Relaxed surfaces of KCaBiF6 (Cmcm)

Miller indices refer to the conventional cell with roughly a = 5.8 Å, b = 16.8 Å, c = 5.6 Å. A slab's termination, or an adsorbate's site, needn't be the most stable one. Unless it was free, the lattice is the bulk crystal's, which may come from another functional.

A (131) slab (8 Bi, 8 Ca, 48 F and 8 K atoms), relaxed in r2SCAN:
72
Lattice="8.078 0 0 1.8743 10.3552 0 0 0 27.2201" pbc="T T F"
F 5.282 8.628 7.715
F 8.644 8.826 7.655
F 1.066 2.004 7.945
F 3.274 4.898 7.922
F 5.103 1.727 8.045
F 6.895 4.895 8
K 9.09 6.278 8.395
K 2.954 9.761 8.373
Bi 5.048 6.065 8.732
Bi 6.971 9.706 8.744
Ca 3.042 2.74 8.824
Ca 7.164 2.733 8.808
F 6.93 7.511 9.419
F 5.061 3.97 9.514
F 3.19 7.332 9.515
F 3.141 0.549 9.627
F 7.072 0.539 9.61
F 1.082 3.922 9.685
F 5.022 6.22 10.91
F 7.285 2.702 11.136
F 7.028 9.82 11.086
F 2.987 2.693 11.168
F 1.168 6.221 11.187
F 2.987 9.641 11.227
Ca 7.202 0.462 11.937
Bi 1.093 3.909 11.941
Bi 2.999 7.46 11.941
Ca 3.131 0.444 11.971
K 5.128 3.855 12.042
K 7.085 7.388 11.987
F 1.113 1.565 12.631
F 2.982 5.149 12.639
F 7.283 4.984 12.845
F 4.927 8.578 12.802
F 9.262 8.575 12.803
F 5.208 1.401 12.903
F 3.063 7.501 14.317
F 3.344 0.324 14.418
F 7.087 0.327 14.417
F 0.989 3.918 14.375
F 5.29 3.753 14.581
F 7.158 7.337 14.589
K 1.186 1.514 15.233
K 3.144 5.047 15.178
Ca 5.14 8.458 15.25
Bi 5.273 1.442 15.279
Bi 7.179 4.992 15.279
Ca 9.147 8.44 15.283
F 7.104 2.681 16.033
F 7.159 9.616 15.994
F 5.284 6.209 16.052
F 9.064 6.2 16.085
F 3.118 9.437 16.134
F 3.25 2.682 16.31
F 7.19 4.98 17.535
F 5.13 8.353 17.593
F 9.277 8.363 17.61
F 5.081 1.57 17.705
F 3.21 4.932 17.706
F 1.341 1.39 17.801
Ca 5.229 6.162 18.396
Ca 9.186 6.169 18.412
Bi 3.223 2.837 18.488
Bi 3.175 9.551 18.477
K 7.26 2.624 18.825
K 7.192 9.496 18.847
F 1.377 4.007 19.22
F 3.169 7.175 19.175
F 4.998 4.004 19.299
F 7.206 6.898 19.275
F 2.99 0.274 19.505
F 7.705 0.076 19.565

A (010) slab (4 Bi, 4 Ca, 24 F and 4 K atoms), relaxed in r2SCAN:
36
Lattice="5.6431 0 0 0 5.78 0 0 0 32.3584" pbc="T T F"
F 0.742 0.109 8.399
F 4.319 2.149 8.411
K 1.437 2.865 8.966
Bi 4.425 0.181 9.273
F 2.855 4.344 10.649
F 5.548 4.453 10.631
F 2.947 1.303 10.657
F 5.563 1.321 10.686
Ca 4.199 2.944 11.945
Ca 1.484 5.708 11.951
F 0.107 4.234 13.248
F 0.115 1.544 13.264
F 2.747 1.548 13.264
F 2.764 4.244 13.293
K 4.254 0 14.723
Bi 1.413 2.857 14.708
F 0.015 1.614 16.147
F 2.814 1.608 16.132
F 2.838 4.156 16.178
F 5.636 4.15 16.164
Bi 4.239 2.907 17.602
K 1.398 5.764 17.587
F 2.888 1.519 19.018
F 2.905 4.215 19.047
F 5.537 4.22 19.046
F 5.545 1.53 19.063
Ca 4.168 0.055 20.359
Ca 1.453 2.819 20.365
F 0.089 4.442 21.625
F 0.104 1.31 21.679
F 2.797 1.419 21.661
F 2.705 4.461 21.653
Bi 1.227 5.582 23.037
K 4.215 2.898 23.344
F 1.333 3.614 23.899
F 4.91 5.653 23.912

A (111) slab (6 Bi, 6 Ca, 36 F and 6 K atoms), relaxed in r2SCAN:
54
Lattice="8.078 0 0 -2.0679 8.6384 0 0 0 26.734" pbc="T T F"
F -0.792 4.405 7.949
F 2.908 4.407 7.949
K 5.144 5.964 7.947
F 2.825 7.144 8.166
Bi 1.116 5.813 8.271
F -0.72 7.394 8.493
F 5.197 1.867 9.063
F 1.144 1.606 9.253
Ca 3.243 2.859 9.585
Ca 7.127 2.883 9.573
F 1.132 4.202 9.781
F 5.162 4.287 9.967
F 1.076 6.784 10.205
F 5.335 6.991 10.41
K 3.147 8.348 10.505
Bi -0.936 8.406 10.623
F 3.111 1.094 11.09
F 7.38 1.075 11.067
F 3.333 3.684 11.767
F 7.101 3.662 11.76
Bi 5.219 5.123 12.086
K 1.177 5.103 12.17
F -0.979 6.523 12.208
F 3.353 6.493 12.423
F 1.199 0.741 12.849
F 5.287 0.631 13.137
Ca 3.247 1.952 13.346
Ca 7.286 1.968 13.388
F 5.246 3.289 13.597
F 1.256 3.179 13.885
F 5.112 6.065 14.311
F 1.366 6.036 14.526
Bi 3.246 7.435 14.648
K -0.789 7.456 14.564
F 7.2 0.236 14.967
F 3.432 0.258 14.974
F -0.656 2.825 15.644
F 3.153 2.845 15.667
Bi 1.323 4.153 16.111
K 5.318 4.21 16.229
F 3.13 5.568 16.324
F -0.689 5.775 16.529
F 3.304 8.271 16.767
F -0.745 8.356 16.953
Ca 7.29 1.061 17.149
Ca 3.406 1.037 17.161
F 1.311 2.314 17.481
F 5.336 2.053 17.671
F 1.107 5.164 18.242
Bi -0.729 6.746 18.463
F 5.641 5.414 18.568
K 3.321 6.594 18.787
F 1.179 8.153 18.785
F 5.557 8.151 18.785

A (130) slab (6 Bi, 6 Ca, 36 F and 6 K atoms), relaxed in r2SCAN:
54
Lattice="5.6431 0 0 0 12.0713 0 0 0 25.8566" pbc="T T F"
F 2.917 0.632 7.725
F 5.547 0.632 7.725
K 4.232 3.015 7.671
F 2.829 5.38 8.016
F 5.636 5.38 8.016
F 2.863 8.986 8.111
F 5.602 8.986 8.111
Bi 4.232 11.031 8.058
Ca 4.232 7.169 8.341
K 1.411 1.064 9.753
Bi 1.411 5.125 9.761
F 2.826 3.222 9.852
F 5.639 3.222 9.852
F 2.967 11.001 9.885
F 5.498 11.001 9.885
F 0.106 7.168 10.023
F 2.716 7.168 10.023
Ca 1.411 9.114 9.959
F 2.872 4.958 11.754
F 5.592 4.958 11.754
Bi 4.232 3.11 11.855
F 2.879 1.105 11.957
F 5.586 1.105 11.957
F 0.097 9.408 12.019
F 2.724 9.408 12.019
Ca 4.232 11.239 12.033
K 4.232 7.199 12.063
Ca 1.411 1.215 13.823
F 2.919 3.047 13.838
F 5.546 3.047 13.838
K 1.411 5.255 13.794
F 0.058 11.349 13.899
F 2.764 11.349 13.899
Bi 1.411 9.344 14.002
F 0.051 7.496 14.103
F 2.771 7.496 14.103
F 2.927 5.287 15.834
F 5.537 5.287 15.834
Ca 4.232 3.34 15.897
F 0.145 1.453 15.972
F 2.677 1.453 15.972
F 0.004 9.232 16.004
F 2.817 9.232 16.004
Bi 4.232 7.329 16.096
K 4.232 11.391 16.103
Ca 1.411 5.285 17.516
F 0.041 3.468 17.746
F 2.78 3.468 17.746
Bi 1.411 1.423 17.799
F 0.007 7.074 17.841
F 2.814 7.074 17.841
F 0.096 11.822 18.132
F 2.726 11.822 18.132
K 1.411 9.439 18.186
